Relaxed structures: Cmcm TiSi2(021) on Ia-3 Dy2O3(110)

3 cells of TiSi2(021) on 1 of Dy2O3(110), with [31-2] along [1-1-1]; the film is strained by +0.0% and −2.1% in the plane and +0.4% along its normal. The learned potential PET-MAD placed the film on the substrate, for up to three pairs of terminations. DFT then relaxed up to 6 Å on each side of the interface, with the rest of the substrate held and the rest of the film rigid, and the same atoms of each slab alone.

The interface (40 Dy, 60 O, 48 Si and 24 Ti atoms), relaxed in r2SCAN+rVV10:
172
Lattice="9.1537 0 0 -3.0512 8.6302 0 0 0 44.8" pbc="T T F"
O 5.145 0.819 7.071
Dy 1.732 5.115 7.114
O 5.414 7.994 7.082
O 3.921 5.131 7.153
Dy 4.372 2.923 7.316
O -0.434 5.513 7.279
Dy -1.75 7.255 7.332
O 2.042 3.065 7.403
Dy 7.298 1.181 7.493
O 6.482 3.267 7.467
Dy 4.388 6.594 8.697
O -0.758 8.537 8.701
O 2.034 6.392 8.827
O -0.49 2.267 8.985
Dy -1.495 4.277 8.951
Dy 1.499 8.612 9.017
O 6.594 6.322 9.104
Dy 1.683 2.012 9.303
O 4.015 2.174 9.343
O 6.784 0.093 9.352
O 4.064 5.603 10.743
Dy -1.329 7.393 10.718
O 6.587 3.245 10.766
O -0.474 5.253 10.849
Dy 7.806 1.363 10.929
Dy 1.725 5.671 10.945
O 2.048 3.466 11.015
O 0.847 0.788 11.105
O 0.833 7.826 11.088
Dy 4.392 3.39 11.167
O 3.904 8.624 12.48
Dy 7.432 4.454 12.559
O -2.324 6.708 12.568
O 3.779 1.839 12.711
Dy 1.526 2.158 12.8
Dy 4.577 6.473 12.8
O -0.727 2.476 12.888
O 2.324 6.237 13.031
Dy 1.722 8.491 13.04
O 5.25 4.321 13.119
Dy 7.825 0.94 14.427
O 2.199 3.51 14.503
O -0.852 5.114 14.514
O 0.997 0.856 14.591
Dy 4.38 2.958 14.668
Dy -1.722 7.273 14.668
O 0.475 7.698 14.745
O 5.628 1.086 14.833
O 5.106 7.374 14.823
Dy 1.329 5.533 14.909
O 5.375 4.233 16.217
O 8.157 2.112 16.305
Dy 1.329 2.297 16.296
O 2.577 6.612 16.448
Dy 4.577 0 16.537
Dy -1.526 4.315 16.537
O 3.526 2.018 16.625
Dy 4.774 6.334 16.777
O -2.054 6.518 16.768
O 0.727 4.397 16.856
Dy 4.774 3.097 18.164
O 0.475 7.545 18.24
O 5.628 0.932 18.328
O 0.997 1.256 18.25
Dy 7.825 1.357 18.405
Dy 1.722 5.672 18.405
O 5.106 7.774 18.482
O 6.955 3.516 18.56
O 3.904 5.12 18.57
Dy -1.722 7.691 18.646
O 0.834 4.313 19.94
Dy 4.363 0.142 20.05
O 3.747 2.38 19.998
O 6.839 6.189 20.248
Dy 1.505 2.153 20.288
Dy 4.581 6.486 20.288
O 2.348 6.813 20.291
O 8.406 1.902 20.461
Dy -1.324 4.187 20.49
O -0.875 8.626 20.698
Dy 1.732 5.316 21.854
O 5.191 0.858 22.005
Dy 4.405 3.035 22.052
O 4.038 5.214 22.062
O 5.231 7.777 22.102
O 2.131 3.119 22.237
O 6.596 3.374 22.164
Dy 7.415 1.184 22.315
O -0.478 5.394 22.337
Dy -1.74 7.247 22.27
O 2.117 6.812 23.331
O -0.335 2.293 23.46
Dy 4.229 6.649 23.822
Dy -1.415 4.152 23.886
Dy 4.572 0.077 24.045
O 6.439 6.003 24.049
O -0.807 8.589 23.974
Dy 1.649 2.161 24.128
O 4.101 2.374 24.14
O 6.837 0.278 24.455
Si 4.217 2.743 25.822
Si 6.293 5.791 25.821
Si -0.917 8.463 25.855
Si 6.869 0.819 26.118
Si 0.031 3.726 26.367
Si 1.945 6.52 26.352
Ti 3.999 5.118 27.023
Ti 1.959 2.199 27.146
Ti 5.995 8.019 27.079
Ti 6.514 3.366 27.171
Ti -0.58 6.191 27.242
Ti 4.442 0.406 27.313
Si -0.586 1.832 27.725
Si 3.54 7.628 27.794
Si 1.544 4.704 27.902
Si 4.082 2.899 28.264
Si 6.088 5.8 28.276
Si -1.048 8.626 28.323
Si 5.873 1.642 29.061
Si -1.284 4.519 29.074
Si 0.76 7.367 29.099
Si 1.171 2.755 29.506
Si 3.251 5.668 29.489
Si 5.24 8.548 29.46
Ti 3.278 1.299 30.139
Ti 5.315 4.176 30.13
Ti -1.826 7.05 30.146
Ti 7.901 2.347 30.432
Ti 0.792 5.211 30.432
Ti 2.82 8.094 30.429
Si 2.872 3.744 31.041
Si 4.903 6.635 31.05
Si 0.822 0.865 31.053
Si 5.365 1.976 31.439
Si 7.399 4.853 31.439
Si 0.279 7.729 31.439
Si 7.161 0.709 32.284
Si 0.042 3.586 32.284
Si 2.076 6.463 32.284
Si 2.536 1.824 32.644
Si 4.571 4.7 32.644
Si -2.549 7.577 32.644
Ti 4.591 0.367 33.267
Ti 6.625 3.244 33.267
Ti -0.494 6.12 33.267
Ti 0.099 1.386 33.542
Ti 2.133 4.263 33.542
Ti 4.167 7.14 33.542
Si 4.195 2.81 34.209
Si 6.229 5.686 34.209
Si -0.891 8.563 34.209
Si 6.631 1.082 34.611
Si -0.489 3.959 34.611
Si 1.545 6.836 34.611
Si 1.326 2.677 35.405
Si 3.36 5.554 35.405
Si 5.394 8.43 35.405
Si 3.877 0.877 35.836
Si 5.911 3.753 35.836
Si -1.208 6.63 35.836
Ti 7.991 2.28 36.424
Ti 0.871 5.157 36.424
Ti 2.905 8.033 36.424
Ti 1.408 0.463 36.677
Ti 3.442 3.34 36.677
Ti 5.476 6.216 36.677
Si 5.49 1.895 37.353
Si -1.629 4.771 37.353
Si 0.405 7.648 37.353
Si 1.13 2.818 37.722
Si 3.164 5.695 37.722
Si 5.198 8.572 37.722

The strained slab of Cmcm TiSi2(021) alone (48 Si and 24 Ti atoms), relaxed in r2SCAN+rVV10:
72
Lattice="9.1537 0 0 -3.0512 8.6302 0 0 0 25.6" pbc="T T F"
Si 4.26 2.774 6.927
Si 6.294 5.651 6.927
Si -0.826 8.528 6.927
Si 6.98 0.851 7.208
Si -0.139 3.728 7.208
Si 1.895 6.604 7.208
Ti 1.909 2.279 7.944
Ti 3.943 5.156 7.944
Ti 5.977 8.033 7.944
Ti 4.461 0.474 8.241
Ti 6.496 3.351 8.241
Ti -0.624 6.228 8.241
Si -0.569 1.874 8.747
Si 1.465 4.751 8.747
Si 3.499 7.627 8.747
Si 2 0.057 9.235
Si 4.034 2.934 9.235
Si 6.068 5.81 9.235
Si 5.847 1.652 10.031
Si -1.272 4.528 10.031
Si 0.762 7.405 10.031
Si 1.163 2.807 10.405
Si 3.197 5.684 10.405
Si 5.231 8.561 10.405
Ti 3.237 1.339 11.084
Ti 5.272 4.216 11.084
Ti -1.848 7.093 11.084
Ti 7.885 2.368 11.38
Ti 0.766 5.245 11.38
Ti 2.8 8.122 11.38
Si 0.8 0.906 11.985
Si 2.835 3.783 11.985
Si 4.869 6.66 11.985
Si 5.334 2.012 12.38
Si 7.369 4.889 12.38
Si 0.249 7.766 12.38
Si 7.131 0.746 13.225
Si 0.011 3.622 13.225
Si 2.046 6.499 13.225
Si 2.506 1.86 13.585
Si 4.54 4.737 13.585
Si -2.579 7.613 13.585
Ti 4.561 0.403 14.207
Ti 6.595 3.28 14.207
Ti -0.525 6.156 14.207
Ti 0.069 1.422 14.483
Ti 2.103 4.299 14.483
Ti 4.137 7.176 14.483
Si 4.164 2.846 15.15
Si 6.198 5.722 15.15
Si -0.921 8.599 15.15
Si 6.6 1.118 15.552
Si -0.519 3.995 15.552
Si 1.515 6.872 15.552
Si 1.296 2.713 16.346
Si 3.33 5.59 16.346
Si 5.364 8.466 16.346
Si 3.846 0.913 16.777
Si 5.881 3.789 16.777
Si -1.239 6.666 16.777
Ti 7.96 2.316 17.364
Ti 0.841 5.193 17.364
Ti 2.875 8.069 17.364
Ti 1.377 0.499 17.618
Ti 3.412 3.376 17.618
Ti 5.446 6.252 17.618
Si 5.46 1.931 18.294
Si -1.66 4.807 18.294
Si 0.374 7.684 18.294
Si 1.099 2.854 18.663
Si 3.133 5.731 18.663
Si 5.168 8.608 18.663

The interface (40 Dy, 60 O, 48 Si and 24 Ti atoms), relaxed in r2SCAN+rVV10:
172
Lattice="9.1537 0 0 -3.0512 8.6302 0 0 0 44.8" pbc="T T F"
O 0.855 4.252 7.007
O 3.824 2.335 7.069
Dy 4.31 0.214 7.194
O 6.643 5.915 7.225
O 2.444 6.97 7.266
Dy 1.538 2.22 7.374
Dy 4.603 6.518 7.404
O 2.265 0.017 7.617
O -0.663 1.954 7.577
Dy -1.241 4.162 7.552
Dy 1.72 5.336 8.719
O 5.243 0.812 9.018
O 4.033 5.219 8.996
Dy -1.712 7.254 9.032
O 5.244 7.819 8.957
Dy 4.401 2.991 9.108
O 2.08 3.1 9.293
O 6.592 3.377 9.254
O -0.466 5.39 9.254
Dy 7.465 1.255 9.359
O 2.052 6.427 10.744
O -0.734 8.53 10.669
Dy 4.372 6.618 10.789
O -0.462 2.306 10.934
Dy 4.572 0 11.021
Dy -1.512 4.323 11.008
O 6.577 6.33 11.072
Dy 1.731 2.022 11.236
O 4.048 2.21 11.236
O 6.841 0.073 11.332
Dy -1.329 7.412 12.633
O 6.577 3.229 12.709
O 4.048 5.572 12.72
O -0.475 5.248 12.798
Dy 7.825 1.357 12.874
Dy 1.722 5.672 12.874
O 0.852 0.805 13.039
O 2.054 3.459 12.951
O 0.852 7.831 13.029
Dy 4.38 3.375 13.115
O 3.904 8.624 14.423
Dy 7.432 4.454 14.502
O -2.324 6.708 14.511
O 3.779 1.839 14.654
Dy 1.526 2.158 14.743
Dy 4.577 6.473 14.743
O -0.727 2.476 14.831
O 2.324 6.237 14.974
Dy 1.722 8.491 14.983
O 5.25 4.321 15.062
Dy 7.825 0.94 16.37
O 2.199 3.51 16.446
O 0.997 0.856 16.535
O -0.852 5.114 16.457
Dy 4.38 2.958 16.611
Dy -1.722 7.273 16.611
O 0.475 7.698 16.688
O 5.628 1.086 16.776
O 5.106 7.374 16.766
Dy 1.329 5.533 16.852
O 8.157 2.112 18.248
Dy 1.329 2.297 18.239
O 5.375 4.233 18.16
O 2.577 6.612 18.391
Dy 4.577 0 18.48
Dy -1.526 4.315 18.48
O 3.526 2.018 18.568
Dy 4.774 6.334 18.721
O -2.054 6.518 18.711
O 0.727 4.397 18.799
Dy 4.775 3.098 20.125
O 1.003 1.314 20.236
O 0.468 7.565 20.199
O 5.631 0.936 20.298
O 5.123 7.81 20.313
Dy 7.83 1.387 20.373
O 3.848 5.099 20.405
Dy 1.709 5.671 20.356
O 6.975 3.555 20.545
Dy -1.743 7.721 20.555
Dy 4.358 0.117 21.987
O 3.79 2.341 22.013
O 0.938 4.348 22.041
O 6.858 6.173 22.079
Dy 4.561 6.443 22.104
Dy 1.544 2.183 22.251
O 2.33 6.823 22.299
O 2.178 0.044 22.548
O -0.705 2.041 22.47
Dy -1.265 4.251 22.514
O 5.244 7.988 23.413
O 3.985 4.909 23.467
Dy 1.902 5.322 23.901
Dy -1.895 7.418 23.946
O 5.194 0.762 24.047
Dy 4.389 2.963 24.114
O -0.384 5.758 24.147
Dy 7.445 1.086 24.204
O 6.653 3.386 24.194
O 2.09 2.931 24.432
Si 4.955 0.453 25.827
Si 6.879 3.446 25.95
Si -0.243 6.066 25.901
Si 2.054 2.478 26.141
Si 4.127 5.348 26.393
Si 6.104 8.304 26.469
Ti 2.053 6.761 27.09
Ti 7.142 1.079 27.227
Ti 0.017 3.863 27.173
Ti -0.466 8.559 27.195
Ti 6.629 5.728 27.335
Ti 4.603 2.824 27.363
Si 2.495 4.269 27.848
Si 0.515 1.458 27.931
Si 4.519 7.205 27.926
Si 4.998 0.362 28.317
Si -0.045 6.111 28.344
Si 7.056 3.272 28.393
Si 3.208 1.619 29.128
Si -1.821 7.396 29.145
Si 5.257 4.531 29.161
Si 2.806 6.229 29.543
Si 7.916 0.503 29.585
Si 0.805 3.372 29.553
Ti 5.807 1.963 30.212
Ti -1.292 4.85 30.217
Ti 0.731 7.721 30.204
Ti 1.188 0.926 30.521
Ti 3.216 3.8 30.505
Ti 5.254 6.687 30.502
Si 8.263 2.405 31.129
Si 1.144 5.277 31.124
Si 3.167 8.147 31.114
Si 3.725 1.288 31.512
Si 5.759 4.165 31.512
Si -1.361 7.042 31.512
Si 1.932 2.56 32.357
Si 3.966 5.437 32.357
Si 6 8.314 32.357
Si 6.558 1.448 32.717
Si -0.562 4.325 32.717
Si 1.473 7.201 32.717
Ti 2.465 0.023 33.34
Ti 4.499 2.899 33.34
Ti 6.534 5.776 33.34
Ti -0.162 1.881 33.615
Ti 1.872 4.758 33.615
Ti 3.907 7.634 33.615
Si 4.901 0.463 34.282
Si 6.935 3.34 34.282
Si -0.185 6.217 34.282
Si 2.46 2.184 34.684
Si 4.494 5.061 34.684
Si -2.625 7.937 34.684
Si 7.766 0.591 35.478
Si 0.646 3.468 35.478
Si 2.68 6.345 35.478
Si 5.218 2.396 35.909
Si 7.252 5.273 35.909
Si 0.133 8.149 35.909
Ti 1.102 0.989 36.497
Ti 3.136 3.865 36.497
Ti 5.17 6.742 36.497
Ti 7.685 2.807 36.751
Ti 0.566 5.684 36.751
Ti 2.6 8.56 36.751
Si 3.606 1.379 37.426
Si 5.64 4.256 37.426
Si -1.479 7.133 37.426
Si 7.965 0.453 37.795
Si 0.845 3.33 37.795
Si 2.879 6.207 37.795
